Relaxed structures from a DFT study of these cases:
- interstitial P in TiSi2 (Fddd)
- a neutral Si vacancy in TiSi2 (Fddd)
- P trapped at a vacancy of Si in TiSi2 (Fddd)
- a neutral Ti vacancy in TiSi2 (Fddd)
- P trapped at a vacancy of Ti in TiSi2 (Fddd)
- P migration by the interstitial mechanism in TiSi2 (Fddd); at rest P takes a site of Si and pushes that atom out, with a the shortest axis and c the longest

They can include metastable forms, forms that only their symmetry keeps from distorting, and reference structures, such as a clean host or a free molecule. Many lattices were held, and may come from another functional. Learned potentials proposed many of the starting structures, and made any amorphous part.

A supercell (1 P, 64 Si and 32 Ti atoms), relaxed in r2SCAN:
97
Lattice="0 8.2339 8.5237 0 -8.2339 8.5237 9.5627 -8.2339 0" pbc="T T T"
Si 8.353 -8.972 2.15
Ti 8.403 -6.157 2.126
Si 5.975 -4.831 2.126
Si 3.592 -3.411 2.123
Ti 1.204 -2.084 2.132
Si 1.261 0.53 2.239
Si 4.801 -5.503 4.221
Ti 2.366 -4.099 4.231
Si 9.559 -11.008 4.272
Si 7.175 -9.579 4.268
Ti 9.55 -8.224 4.277
Si 7.164 -6.9 4.257
Si 9.51 -5.486 4.317
Ti 7.169 -4.115 4.266
Si 4.781 -2.756 4.253
Si 2.383 -1.328 4.265
Ti 4.78 0 4.267
Si 2.415 1.347 4.273
Si 3.769 -4.528 6.176
Si 3.517 -7.682 6.279
Si 8.36 -13.061 6.412
Ti 8.368 -10.29 6.401
Si 5.989 -8.969 6.379
Si 8.365 -7.501 6.398
Ti 5.957 -6.173 6.407
Si 8.349 -4.827 6.414
Si 1.202 -3.403 6.419
Si 6.036 -3.34 6.389
Ti 8.361 -2.057 6.398
Ti 3.592 -2.003 6.394
Si 1.192 -0.721 6.393
Si 5.963 -0.716 6.388
Si 3.587 0.731 6.396
Ti 1.194 2.06 6.389
Si 1.191 4.827 6.388
Ti 1.191 -6.182 6.456
Si 3.333 -5.914 7.894
Si 9.3 -15.366 8.392
Si 7.145 -13.692 8.53
Si 7.146 -11.019 8.512
Si 4.792 -9.634 8.501
Ti 2.393 -8.284 8.523
Ti 7.211 -8.272 8.526
Si 7.201 -5.461 8.532
Ti 4.849 -4.072 8.507
Si 7.192 -2.787 8.543
Si 2.411 -2.746 8.511
Si 9.554 -1.399 8.544
Si 0.017 -1.318 8.523
Si 4.775 -1.315 8.534
Ti 2.392 0.003 8.521
Ti 7.137 -0.037 8.527
Si 0.012 1.333 8.528
Si 4.773 1.337 8.516
Si 2.391 2.765 8.518
Ti 0.006 4.107 8.525
Ti 4.776 4.106 8.517
Si 2.392 5.422 8.52
Ti 9.511 -12.297 8.581
Si 5.042 -7.129 8.672
Si 1.462 -5.928 9.143
Ti 3.579 -6.169 10.605
Si 3.637 -3.369 10.63
Si 5.972 0.729 10.648
Ti 3.583 2.054 10.648
Si 1.194 3.383 10.647
Si 8.274 -11.559 10.675
Ti 5.973 -10.291 10.657
Si 3.623 -8.992 10.66
Si 8.388 -8.954 10.664
Si 6.075 -7.551 10.743
Ti 8.385 -6.172 10.668
Si 6 -4.832 10.652
Si 8.378 -3.409 10.666
Ti 1.189 -2.078 10.652
Ti 5.982 -2.054 10.658
Si 3.581 -0.72 10.655
Si 1.198 0.709 10.654
P 1.034 -4.602 10.84
Si 9.536 -10.978 12.808
Si 7.171 -9.561 12.788
Ti 9.56 -8.229 12.784
Si 7.173 -6.835 12.79
Si 4.772 -5.452 12.765
Ti 2.39 -4.11 12.761
Ti 7.173 -4.116 12.793
Si 4.791 -2.774 12.786
Si 2.387 -1.335 12.774
Ti 4.792 0 12.769
Si 2.366 1.376 12.782
Si 0.009 2.785 12.81
Si 8.276 -7.541 14.837
Ti 5.961 -6.161 14.908
Si 3.578 -4.839 14.907
Si 5.969 -3.407 14.912
Ti 3.574 -2.075 14.91
Si 1.163 -0.758 14.909

A supercell (1 P, 64 Si and 32 Ti atoms), relaxed in r2SCAN:
97
Lattice="0 8.2339 8.5237 0 -8.2339 8.5237 9.5627 -8.2339 0" pbc="T T T"
Si 8.555 -9.102 2.064
Ti 8.42 -6.143 2.14
Si 5.985 -4.825 2.126
Si 3.589 -3.37 2.146
Ti 1.222 -2.072 2.137
Si 1.221 0.722 2.136
Si 6.675 -7.818 2.562
Si 4.806 -5.462 4.244
Si 7.163 -9.649 4.282
Ti 2.395 -4.116 4.269
Ti 7.176 -4.09 4.254
Si 0.021 -2.79 4.276
Si 4.782 -2.784 4.273
Si 2.401 -1.334 4.273
Ti 0.009 -0.006 4.268
Ti 4.783 -0.002 4.269
Si 2.39 1.331 4.26
Si 0.044 2.805 4.266
Si 7.321 -6.677 4.429
Si 8.36 -13.066 6.395
Ti 8.372 -10.29 6.391
Si 5.966 -8.944 6.38
Si 8.373 -7.576 6.408
Si 3.601 -7.524 6.387
Ti 1.191 -6.176 6.401
Ti 5.963 -6.171 6.412
Si 3.594 -4.838 6.398
Si 8.366 -4.829 6.394
Si 1.191 -3.404 6.396
Si 5.997 -3.418 6.373
Ti 3.588 -2.058 6.423
Ti 8.37 -2.056 6.385
Si 1.205 -0.719 6.409
Si 6.019 -0.695 6.365
Si 3.565 0.717 6.372
Ti 1.194 2.063 6.388
Si 1.197 4.831 6.399
P 4.89 -1.538 8.379
Si 4.673 1.623 8.366
Si 7.173 -13.699 8.534
Ti 9.559 -12.356 8.521
Ti 4.777 -12.307 8.534
Si 7.167 -11.015 8.515
Si 4.785 -9.558 8.534
Si 9.546 -9.572 8.527
Ti 2.402 -8.228 8.524
Ti 7.16 -8.234 8.519
Si 0.016 -6.897 8.53
Si 4.779 -6.888 8.533
Si 9.504 -6.873 8.471
Si 2.4 -5.454 8.522
Si 7.161 -5.461 8.521
Ti 4.787 -4.084 8.533
Si 2.336 -2.808 8.546
Si 7.263 -2.843 8.502
Si 2.339 2.821 8.511
Ti 0.006 4.112 8.518
Si 2.397 5.459 8.528
Si 0.057 6.873 8.48
Ti 2.414 -0.014 8.561
Ti 7.146 -0.023 8.559
Si 4.759 0.005 9.977
Si 8.349 -11.621 10.636
Si 1.21 -4.851 10.642
Ti 6.019 -2.125 10.6
Si 1 0.882 10.577
Ti 3.529 2.123 10.645
Ti 5.971 -10.299 10.656
Si 8.339 -8.958 10.654
Si 3.593 -8.948 10.659
Si 5.966 -7.518 10.654
Ti 3.587 -6.176 10.659
Ti 8.339 -6.158 10.652
Si 5.963 -4.864 10.655
Si 3.555 -3.427 10.665
Si 8.393 -3.422 10.669
Ti 1.133 -2.091 10.67
Si 1.178 3.425 10.673
Si 2.849 -0.395 11.123
Ti 4.78 -0.002 12.738
Si 9.515 -11.05 12.79
Si 7.178 -9.576 12.771
Ti 9.558 -8.236 12.788
Si 7.172 -6.909 12.779
Si 4.78 -5.453 12.784
Si 9.542 -5.446 12.8
Ti 2.385 -4.153 12.789
Ti 7.167 -4.122 12.78
Si 4.758 -2.772 12.76
Si 2.4 1.425 12.833
Si 2.238 -1.577 12.966
Si 8.367 -7.505 14.933
Ti 5.996 -6.172 14.891
Si 3.591 -4.828 14.913
Si 5.978 -3.391 14.91
Ti 3.604 -2.067 14.941
Si 1.191 -0.658 14.937

A supercell (1 P, 64 Si and 32 Ti atoms), relaxed in r2SCAN:
97
Lattice="0 8.2339 8.5237 0 -8.2339 8.5237 9.5627 -8.2339 0" pbc="T T T"
Si 8.306 -9.002 2.136
Ti 8.415 -6.188 2.115
Si 5.978 -4.829 2.131
Si 3.59 -3.411 2.13
Ti 1.204 -2.009 2.13
P 1.292 0.593 2.27
Si 4.804 -5.499 4.226
Ti 2.372 -4.1 4.236
Ti 0.006 0.015 4.23
Si 7.165 -9.578 4.266
Ti 4.792 -8.225 4.258
Si 7.179 -6.886 4.252
Si 9.536 -5.458 4.31
Ti 7.174 -4.105 4.261
Si 0.006 -2.77 4.26
Si 4.784 -2.755 4.257
Si 2.412 -1.346 4.28
Si 2.44 1.377 4.285
Si 3.762 -4.551 6.192
Si 3.528 -7.657 6.319
Si 8.348 -13.057 6.393
Ti 8.369 -10.292 6.386
Si 5.994 -8.966 6.378
Si 8.376 -7.504 6.383
Ti 5.969 -6.173 6.397
Si 8.36 -4.831 6.401
Si 1.205 -3.405 6.412
Si 6.034 -3.35 6.388
Ti 8.362 -2.062 6.387
Ti 3.592 -2.012 6.403
Si 1.194 -0.722 6.38
Si 5.952 -0.731 6.385
Si 3.593 0.722 6.409
Ti 1.199 2.06 6.391
Si 1.191 4.834 6.4
Ti 1.191 -6.175 6.451
Si 3.269 -5.88 7.952
Si 9.216 -15.281 8.301
Si 7.127 -13.673 8.527
Ti 9.499 -12.305 8.534
Si 7.155 -11.014 8.505
Si 4.804 -9.619 8.505
Ti 7.208 -8.263 8.516
Si 7.202 -5.456 8.523
Ti 4.842 -4.072 8.511
Si 2.389 -2.762 8.525
Si 7.192 -2.784 8.536
Si 9.532 -1.378 8.528
Si 0.007 -1.315 8.507
Si 4.77 -1.317 8.539
Ti 2.388 -0.001 8.524
Ti 7.123 -0.034 8.517
Si 0.01 1.34 8.524
Si 4.771 1.339 8.521
Si 2.387 2.772 8.524
Ti 0.003 4.112 8.521
Ti 4.776 4.113 8.525
Si 2.382 5.428 8.532
Ti 2.38 -8.284 8.574
Si 5.037 -7.093 8.647
Si 1.388 -5.953 9.194
Ti 3.572 -6.194 10.603
Si 5.998 -4.825 10.65
Si 3.58 -3.404 10.639
Ti 1.194 -1.99 10.649
Si 1.195 3.407 10.648
Si 8.306 -11.573 10.657
Ti 5.986 -10.299 10.655
Si 3.672 -9.015 10.667
Si 8.382 -8.95 10.654
Si 6.066 -7.551 10.725
Ti 8.384 -6.161 10.661
Si 8.381 -3.403 10.658
Ti 5.976 -2.058 10.657
Si 3.588 -0.716 10.662
Si 1.201 0.739 10.652
Si 5.974 0.732 10.651
Ti 3.585 2.064 10.653
Si 1.022 -4.497 10.867
Si 7.172 -9.558 12.781
Ti 4.782 -8.224 12.792
Si 7.162 -6.821 12.77
Si 4.776 -5.433 12.76
Ti 2.414 -4.098 12.82
Ti 7.173 -4.109 12.782
Si 0.002 -2.75 12.792
Si 4.78 -2.77 12.785
Si 2.398 -1.324 12.787
Ti 0.005 0.004 12.774
Si 2.376 1.377 12.79
Si 0.01 2.788 12.805
Si 8.241 -7.586 14.793
Ti 5.957 -6.165 14.902
Si 3.586 -4.843 14.925
Si 5.966 -3.402 14.908
Ti 3.576 -2.07 14.925
Si 1.167 -0.744 14.919

A supercell (1 P, 64 Si and 32 Ti atoms), relaxed in r2SCAN:
97
Lattice="0 8.2339 8.5237 0 -8.2339 8.5237 9.5627 -8.2339 0" pbc="T T T"
Si 8.416 -8.994 2.142
Ti 8.364 -6.156 2.127
Si 5.981 -4.768 2.109
Si 3.584 -3.355 2.131
Ti 1.198 -2.054 2.132
Si 1.2 0.72 2.136
P 6.192 -7.174 2.313
Si 7.194 -9.592 4.269
Si 4.792 -5.373 4.299
Ti 2.401 -4.104 4.262
Ti 7.172 -4.119 4.264
Si 0.012 -2.773 4.273
Si 4.788 -2.759 4.256
Si 2.39 -1.332 4.252
Ti 0.011 -0.008 4.274
Si 2.387 1.336 4.254
Si 0.013 2.783 4.258
Si 7.284 -6.887 4.364
Si 8.378 -13.063 6.387
Ti 8.373 -10.294 6.397
Si 5.973 -8.959 6.373
Si 8.389 -7.572 6.419
Si 3.61 -7.548 6.378
Ti 1.187 -6.185 6.402
Ti 5.981 -6.178 6.397
Si 8.369 -4.853 6.39
Si 3.572 -4.85 6.407
Si 1.199 -3.402 6.4
Si 5.98 -3.422 6.387
Ti 3.565 -2.073 6.363
Ti 8.367 -2.07 6.396
Si 1.206 -0.728 6.414
Si 6.009 -0.665 6.36
Si 3.55 0.665 6.363
Ti 1.195 2.06 6.387
Si 1.193 4.818 6.397
Si 4.984 -1.664 8.3
Si 4.644 1.553 8.337
Si 9.552 -15.129 8.532
Si 7.184 -13.62 8.487
Ti 4.773 -12.317 8.521
Ti 9.56 -12.344 8.524
Si 7.165 -10.994 8.52
Si 4.782 -9.556 8.528
Si 9.553 -9.577 8.531
Ti 2.39 -8.225 8.523
Ti 7.161 -8.242 8.519
Si 4.78 -6.902 8.521
Si 9.499 -6.862 8.464
Si 2.382 -5.453 8.524
Si 7.164 -5.46 8.52
Ti 4.786 -4.172 8.533
Si 2.402 -2.768 8.544
Si 7.238 -2.839 8.523
Si 9.558 -1.341 8.529
Si 2.349 2.825 8.529
Ti 0.002 4.118 8.52
Si 2.383 5.475 8.526
Ti 2.4 0.01 8.58
Ti 7.132 0.03 8.587
Si 4.632 -0.202 9.957
Si 8.349 -11.62 10.645
Si 5.97 -7.505 10.648
Si 1.198 -4.851 10.644
Si 0.962 0.902 10.556
Ti 5.973 -10.27 10.654
Si 8.342 -8.952 10.657
Si 3.583 -8.939 10.651
Ti 3.582 -6.174 10.653
Ti 8.344 -6.147 10.657
Si 5.973 -4.87 10.666
Si 3.586 -3.417 10.655
Si 8.394 -3.405 10.673
Ti 1.139 -2.098 10.671
Ti 6.042 -2.127 10.652
Ti 3.622 2.108 10.66
Si 1.184 3.447 10.674
Si 2.759 -0.324 11.208
Ti 4.821 0.029 12.702
Si 9.504 -11.061 12.793
Si 7.177 -9.579 12.786
Ti 4.782 -8.235 12.776
Si 7.176 -6.909 12.78
Si 4.779 -5.457 12.786
Si 9.553 -5.444 12.8
Ti 2.384 -4.165 12.781
Ti 7.175 -4.121 12.785
Si 4.772 -2.769 12.77
Ti 0.008 -0.004 12.789
Si 2.435 1.467 12.854
Si 2.215 -1.618 12.986
Si 8.358 -7.52 14.934
Ti 5.994 -6.169 14.891
Si 3.59 -4.837 14.912
Si 5.983 -3.395 14.909
Ti 3.61 -2.079 14.944
Si 1.172 -0.676 14.958

A supercell (1 P, 64 Si and 32 Ti atoms), relaxed in r2SCAN:
97
Lattice="0 8.2339 8.5237 0 -8.2339 8.5237 9.5627 -8.2339 0" pbc="T T T"
Si 8.384 -8.96 2.117
Ti 8.326 -6.215 2.127
Si 5.967 -4.837 2.133
Si 3.585 -3.405 2.124
Ti 1.197 -2.066 2.126
Si 1.18 0.664 2.108
Ti 2.389 -4.112 4.246
Si 4.78 -2.779 4.249
Si 9.552 -11.001 4.25
Si 7.228 -9.52 4.269
Ti 4.784 -8.183 4.263
Ti 9.559 -8.231 4.263
Si 7.15 -6.898 4.269
Si 4.781 -5.45 4.253
Ti 7.154 -4.105 4.272
Si 2.383 -1.343 4.254
Ti 4.769 -0.004 4.262
Si 2.367 1.314 4.268
Si 9.437 -5.496 4.372
Si 1.159 -3.451 6.334
Si 8.368 -13.069 6.395
Ti 8.368 -10.286 6.396
Si 5.977 -8.932 6.401
Si 3.576 -7.505 6.39
Si 8.362 -7.502 6.395
Ti 1.172 -6.177 6.364
Ti 5.97 -6.172 6.39
Si 3.615 -4.782 6.361
Si 8.344 -4.777 6.411
Si 5.96 -3.385 6.412
Ti 8.363 -2.056 6.39
Ti 3.608 -2.038 6.356
Si 1.195 -0.692 6.385
Si 5.975 -0.712 6.395
Si 3.589 0.74 6.394
Ti 1.193 2.059 6.399
Si 1.199 4.838 6.37
Si 2.509 -5.676 8.339
Si 2.179 -2.457 8.275
Si 9.55 -15.152 8.503
Si 7.17 -13.68 8.523
Si 7.179 -11.011 8.531
Si 4.785 -9.587 8.527
Si 9.493 -9.516 8.53
Ti 2.393 -8.263 8.521
Ti 7.172 -8.237 8.525
Si 4.825 -6.936 8.526
Si 7.231 -5.482 8.467
Ti 0.029 -4.117 8.539
Si 7.18 -2.773 8.525
Si 4.774 -1.342 8.537
Ti 2.389 0.048 8.532
Ti 7.171 0 8.523
Si 0.009 1.343 8.518
Si 4.785 1.339 8.519
Si 2.393 2.788 8.519
Ti 0.007 4.125 8.514
Ti 4.778 4.116 8.522
Si 2.386 5.444 8.526
Si 0.001 6.882 8.515
Ti 4.756 -4.118 8.582
P 2.55 -3.922 9.924
Ti 3.569 -6.19 10.643
Si 6.195 -5.027 10.563
Ti 1.158 -2.038 10.637
Si 5.966 0.742 10.644
Si 1.2 3.391 10.643
Si 8.338 -11.633 10.657
Ti 5.974 -10.294 10.654
Si 3.585 -8.972 10.655
Si 8.347 -8.96 10.671
Si 5.987 -7.556 10.672
Ti 8.39 -6.206 10.652
Si 8.389 -3.398 10.65
Ti 6.035 -2.009 10.666
Si 3.594 -0.691 10.658
Si 1.197 0.737 10.663
Ti 3.584 2.059 10.651
Si 0.915 -5.092 10.839
Si 4.409 -3.763 11.187
Ti 2.381 -4.114 12.719
Si 9.543 -11.002 12.776
Si 7.159 -9.578 12.793
Ti 9.56 -8.232 12.784
Si 7.186 -6.908 12.799
Si 4.751 -5.564 12.842
Si 9.556 -5.44 12.772
Ti 7.16 -4.107 12.781
Si 2.401 -1.34 12.766
Si 2.388 1.339 12.783
Si 4.957 -2.5 12.988
Si 8.361 -7.522 14.914
Ti 5.981 -6.168 14.92
Si 3.568 -4.805 14.903
Ti 3.563 -2.037 14.944
Si 1.187 -0.723 14.907
Si 6.003 -3.437 14.959

A supercell (1 P, 64 Si and 32 Ti atoms), relaxed in r2SCAN:
97
Lattice="0 8.2339 8.5237 0 -8.2339 8.5237 9.5627 -8.2339 0" pbc="T T T"
Ti 4.789 -4.121 0.003
Si 8.374 -8.958 2.12
Ti 8.344 -6.204 2.132
Si 5.978 -4.829 2.127
Si 3.589 -3.392 2.111
Ti 1.194 -2.06 2.119
Si 1.193 0.701 2.109
Si 9.545 -10.987 4.236
Si 4.797 -5.478 4.236
Ti 2.39 -4.116 4.212
Si 4.787 -2.783 4.234
Si 2.382 -1.334 4.243
Si 7.2 -9.551 4.267
Ti 9.557 -8.232 4.256
Si 7.141 -6.914 4.267
Ti 7.16 -4.113 4.272
Ti 4.773 0.003 4.26
Si 2.386 1.338 4.264
Si 9.404 -5.53 4.416
Ti 1.166 -6.198 6.328
Si 3.643 -4.751 6.285
Si 1.137 -3.481 6.285
Ti 3.614 -2.034 6.328
Si 8.375 -13.086 6.399
Ti 8.375 -10.287 6.394
Si 5.988 -8.962 6.394
Si 3.583 -7.562 6.369
Si 8.353 -7.503 6.394
Ti 5.967 -6.179 6.394
Si 8.31 -4.795 6.447
Si 5.967 -3.38 6.399
Ti 8.359 -2.06 6.389
Si 1.196 -0.67 6.369
Si 5.981 -0.702 6.387
Si 3.603 0.742 6.385
Ti 1.199 2.057 6.409
Si 1.183 4.826 6.4
Si 2.682 -5.836 8.171
Si 2.098 -2.395 8.172
Si 7.175 -13.693 8.523
Si 7.19 -11.006 8.536
Si 4.786 -9.592 8.523
Si 9.482 -9.498 8.55
Ti 2.388 -8.296 8.519
Ti 7.171 -8.233 8.534
Si 4.86 -6.968 8.55
Si 0.004 -6.906 8.498
Si 9.556 -6.873 8.523
Si 7.152 -5.459 8.536
Ti 0.039 -4.111 8.539
Ti 4.741 -4.121 8.539
Ti 9.553 -4.11 8.527
Si 7.166 -2.772 8.523
Si 4.775 -1.326 8.498
Si 9.55 -1.348 8.519
Ti 7.171 0.001 8.52
Ti 2.391 0.065 8.519
Si 4.792 1.351 8.52
Si 2.394 2.796 8.521
Si 2.385 5.441 8.521
P 2.39 -4.116 9.549
Ti 3.557 -6.134 10.636
Ti 1.222 -2.098 10.636
Si 3.586 -0.698 10.632
Si 5.968 0.727 10.643
Ti 3.585 2.063 10.643
Si 1.19 3.395 10.635
Si 8.345 -11.622 10.66
Ti 5.983 -10.286 10.65
Si 3.591 -8.958 10.654
Si 8.354 -8.95 10.68
Si 5.988 -7.516 10.68
Ti 8.359 -6.179 10.65
Si 5.996 -4.843 10.66
Si 8.364 -3.402 10.651
Ti 5.998 -2.027 10.656
Si 1.188 0.726 10.654
Si 0.913 -4.994 10.934
Si 3.865 -3.235 10.933
Si 9.56 -11.01 12.78
Si 7.162 -9.576 12.793
Si 7.18 -6.889 12.793
Si 4.782 -5.455 12.78
Si 9.555 -5.449 12.757
Ti 2.39 -4.115 12.822
Ti 7.183 -4.119 12.796
Si 2.393 -1.335 12.788
Ti 0.006 0 12.784
Ti 4.785 0 12.779
Si 2.397 1.337 12.766
Si 4.938 -2.702 12.94
Si 8.361 -7.53 14.911
Ti 5.982 -6.172 14.913
Si 3.596 -4.824 14.924
Ti 3.58 -2.055 14.933
Si 1.177 -0.74 14.908
Si 6.032 -3.437 14.971

A supercell (1 P, 63 Si and 32 Ti atoms), relaxed in r2SCAN:
96
Lattice="0 8.2339 8.5237 0 -8.2339 8.5237 9.5627 -8.2339 0" pbc="T T T"
Si 8.373 -8.948 2.138
Si 5.98 -4.827 2.137
Si 3.589 -3.402 2.129
Ti 1.198 -2.06 2.128
Si 1.212 0.709 2.12
Ti 8.388 -6.161 2.184
Si 7.174 -9.579 4.265
Si 7.118 -6.934 4.265
Si 4.777 -5.458 4.262
Ti 2.392 -4.114 4.26
Ti 7.204 -4.138 4.26
Si 0 -2.762 4.262
Si 4.781 -2.772 4.259
Si 2.39 -1.345 4.259
Ti 4.786 -0.004 4.264
Ti 0.001 0.052 4.262
Si 2.446 1.3 4.259
P 0.001 2.811 4.262
Ti 1.176 2.073 6.34
Si 8.367 -13.066 6.397
Ti 8.367 -10.294 6.396
Si 5.974 -8.95 6.395
Si 3.587 -7.514 6.39
Si 8.352 -7.525 6.403
Ti 1.194 -6.175 6.393
Ti 5.977 -6.169 6.396
Si 3.588 -4.83 6.39
Si 8.345 -4.835 6.413
Si 1.194 -3.398 6.393
Si 5.975 -3.393 6.383
Ti 3.587 -2.059 6.391
Ti 8.37 -2.061 6.393
Si 1.192 -0.714 6.386
Si 5.98 -0.717 6.398
Si 3.597 0.713 6.4
Si 1.204 4.873 6.405
Si 9.559 -15.127 8.535
Si 7.181 -13.697 8.539
Si 7.167 -11.01 8.521
Si 4.782 -9.577 8.524
Ti 2.393 -8.233 8.521
Ti 7.171 -8.233 8.527
Si 4.782 -6.893 8.524
Si 2.399 -5.461 8.512
Si 7.165 -5.461 8.535
Ti 0.001 -4.116 8.527
Ti 4.782 -4.116 8.524
Si 2.391 -2.775 8.525
Si 7.173 -2.775 8.523
Si 0.002 -1.339 8.522
Si 4.782 -1.342 8.524
Ti 2.389 -0.002 8.519
Ti 7.175 -0.003 8.528
Si 0.005 1.341 8.513
Si 4.782 1.346 8.524
Si 2.383 2.771 8.508
Ti 0.001 4.118 8.52
Ti 4.782 4.112 8.523
Si 2.397 5.458 8.527
Si 0 6.895 8.526
Si 8.36 -11.595 10.643
Si 1.218 -4.835 10.634
Si 3.584 -0.717 10.65
Si 1.197 0.717 10.65
Si 5.967 0.713 10.648
Ti 3.586 2.062 10.649
Ti 5.978 -10.288 10.655
Si 3.59 -8.95 10.652
Si 8.369 -8.949 10.656
Si 5.977 -7.514 10.657
Ti 3.587 -6.17 10.652
Ti 8.37 -6.175 10.655
Si 5.976 -4.83 10.657
Si 3.589 -3.393 10.664
Si 8.37 -3.398 10.654
Ti 1.194 -2.061 10.655
Ti 5.977 -2.058 10.657
Si 1.196 3.402 10.65
Si 7.171 -9.572 12.789
Si 7.173 -6.891 12.789
Si 4.787 -5.458 12.785
Ti 2.36 -4.136 12.788
Ti 7.172 -4.115 12.787
Si 0 -2.751 12.786
Si 4.783 -2.772 12.789
Si 2.393 -1.338 12.783
Ti 0 0.009 12.785
Ti 4.778 -0.004 12.783
Si 2.39 1.343 12.782
Si 0.001 2.78 12.786
Si 8.367 -7.517 14.921
Ti 5.978 -6.171 14.923
Si 3.584 -4.827 14.91
Si 5.975 -3.402 14.918
Ti 3.586 -2.054 14.917
Si 1.195 -0.715 14.915

A supercell (1 P, 64 Si and 31 Ti atoms), relaxed in r2SCAN:
96
Lattice="0 8.2339 8.5237 0 -8.2339 8.5237 9.5627 -8.2339 0" pbc="T T T"
Ti 8.362 -6.135 2.098
Si 5.973 -4.835 2.123
Si 3.587 -3.397 2.124
Ti 1.2 -2.096 2.101
Si 8.454 -8.864 2.196
Si 1.113 0.636 2.202
Si 9.556 -11.169 4.225
Si 7.052 -6.807 4.177
Si 4.775 -5.439 4.246
Si 4.787 -2.792 4.247
Si 2.511 -1.42 4.178
Si 2.457 1.419 4.247
Si 0.015 2.924 4.218
Si 7.092 -9.654 4.262
Ti 4.806 -8.23 4.264
Ti 2.384 -4.128 4.251
Ti 7.179 -4.105 4.25
Ti 4.759 -0.002 4.263
P 9.534 -8.265 5.045
Si 8.366 -13.079 6.397
Ti 8.388 -10.274 6.393
Si 5.982 -8.949 6.418
Si 3.576 -7.518 6.389
Ti 1.199 -6.183 6.388
Ti 5.982 -6.174 6.376
Si 3.587 -4.845 6.384
Si 8.37 -4.817 6.386
Si 1.197 -3.422 6.393
Si 5.976 -3.389 6.384
Ti 3.579 -2.06 6.377
Ti 8.364 -2.052 6.387
Si 5.986 -0.716 6.389
Si 3.574 0.714 6.41
Ti 1.166 2.03 6.384
Si 1.196 4.839 6.394
Si 8.24 -7.34 6.566
Si 1.319 -0.891 6.561
Si 7.164 -13.695 8.51
Si 7.177 -11.015 8.521
Si 4.783 -9.587 8.524
Ti 2.385 -8.229 8.524
Si 0.02 -6.906 8.528
Si 4.785 -6.91 8.517
Si 2.387 -5.473 8.517
Si 7.162 -5.438 8.539
Ti 0 -4.129 8.53
Ti 4.782 -4.117 8.522
Si 2.4 -2.794 8.539
Si 7.176 -2.762 8.518
Si 4.778 -1.325 8.517
Si 9.544 -1.328 8.527
Ti 7.177 -0.004 8.523
Si 4.775 1.351 8.521
Si 2.382 2.777 8.517
Ti -0.001 4.127 8.528
Si 2.394 5.462 8.512
Si 9.543 -9.572 8.576
Ti 7.159 -8.248 8.58
Ti 2.402 0.013 8.576
Si 0.019 1.332 8.576
Si 8.375 -11.618 10.644
Ti 5.99 -10.294 10.648
Si 3.604 -8.931 10.62
Ti 3.584 -6.185 10.642
Si 1.217 -4.853 10.641
Si 8.351 -3.375 10.642
Ti 5.985 -2.043 10.645
Si 5.955 0.702 10.619
Ti 3.571 2.063 10.646
Si 1.187 3.385 10.643
Si 8.368 -8.94 10.69
Si 5.975 -7.503 10.677
Ti 8.353 -6.186 10.665
Si 5.971 -4.841 10.659
Si 3.593 -3.39 10.657
Ti 1.211 -2.048 10.666
Si 3.588 -0.729 10.677
Si 1.196 0.706 10.689
Si 7.168 -9.587 12.787
Si 7.173 -6.89 12.8
Si 4.768 -5.452 12.782
Si 9.557 -5.464 12.783
Ti 2.385 -4.103 12.778
Ti 7.181 -4.125 12.782
Si 0.007 -2.773 12.783
Si 4.793 -2.783 12.781
Si 2.391 -1.341 12.8
Ti 0.001 0 12.8
Si 2.397 1.352 12.786
Si 8.368 -7.519 14.924
Ti 5.968 -6.171 14.912
Si 3.576 -4.837 14.908
Si 5.982 -3.399 14.909
Ti 3.594 -2.064 14.914
Si 1.195 -0.715 14.924
Ti 4.779 -4.117 17.037
